Relaxed point defects in Ni4B3 (C2/c)

Each is one defect in a periodic cell, named by the atoms that it adds and removes. Nearby atoms may have rearranged, and its site needn't be the most stable one. Unless it was free, the lattice is the bulk crystal's, which may come from another functional.

One interstitial B atom (B37Ni48), relaxed in r2SCAN with the lattice free:
85
Lattice="4.8231 2.4378 -7.6264 0.0021 9.7393 -0.0026 9.4483 -2.4328 0.1184" pbc="T T T"
Ni 7.685 6.081 -7.581
Ni 7.679 10.951 -7.574
Ni 10.832 3.635 -7.526
Ni 13.982 6.077 -7.51
B 6.423 4.517 -7.18
B 6.396 9.364 -7.154
B 9.543 2.06 -7.1
B 12.692 4.513 -7.076
B 9.544 6.936 -7.103
B 12.662 9.321 -7.124
Ni 6.243 2.81 -6.027
Ni 9.465 5.207 -5.977
Ni 6.314 7.634 -6.023
Ni 12.595 7.626 -5.951
Ni 9.492 10.072 -5.979
Ni 12.626 2.76 -5.95
B 4.401 1.866 -5.717
B 4.398 3.654 -5.724
B 7.559 4.473 -5.688
B 4.401 6.936 -5.72
B 7.567 9.322 -5.7
B 10.682 2.044 -5.632
B 10.693 6.884 -5.627
Ni 5.62 5.192 -5.373
Ni 5.662 10.058 -5.373
Ni 12.005 0.377 -5.295
Ni 8.757 2.765 -5.344
Ni 11.934 5.196 -5.299
Ni 8.786 7.641 -5.349
B 5.591 2.012 -4.2
B 8.701 4.492 -4.217
B 5.56 6.945 -4.245
B 11.864 6.924 -4.171
B 8.715 9.37 -4.227
B 11.822 2.088 -4.141
Ni 3.689 1.218 -3.783
Ni 7.433 1.199 -3.755
Ni 3.677 6.102 -3.778
Ni 7.419 6.07 -3.797
Ni 4.272 8.507 -3.812
Ni 6.84 8.52 -3.769
Ni 10.582 8.513 -3.762
Ni 9.981 1.225 -3.714
Ni 6.828 3.648 -3.737
Ni 10.558 3.648 -3.731
Ni 4.273 3.668 -3.731
Ni 9.982 6.098 -3.708
B 2.394 7.671 -3.357
B 5.552 0.346 -3.297
B 2.386 2.802 -3.34
B 8.69 2.8 -3.281
B 5.555 5.259 -3.287
B 8.694 7.674 -3.301
Ni 8.622 -0.347 -2.177
Ni 5.463 2.074 -2.161
Ni 2.318 4.521 -2.211
Ni 8.635 4.522 -2.156
Ni 5.479 6.972 -2.186
Ni 2.333 9.385 -2.234
B 6.718 5.27 -1.855
B 3.566 7.706 -1.88
B 9.878 7.695 -1.862
B 6.711 0.395 -1.842
B 3.555 2.831 -1.844
B 9.861 2.846 -1.807
Ni 1.652 2.078 -1.602
Ni 1.663 6.957 -1.586
Ni 4.792 -0.35 -1.536
Ni 7.951 2.101 -1.509
Ni 4.811 4.522 -1.524
Ni 7.969 6.944 -1.538
B 1.595 0.358 -0.478
B 1.586 5.243 -0.454
B 7.872 0.386 -0.412
B 4.741 2.801 -0.4
B 7.878 5.218 -0.397
B 4.734 7.671 -0.413
Ni 6.596 -1.223 0.043
Ni 9.153 -1.202 0.031
Ni 3.449 1.223 0.01
Ni 0.301 3.667 -0.037
Ni 3.447 6.096 0.018
Ni 0.294 8.521 -0.031
Ni 6.593 3.65 0.071
Ni 5.997 6.069 0.058
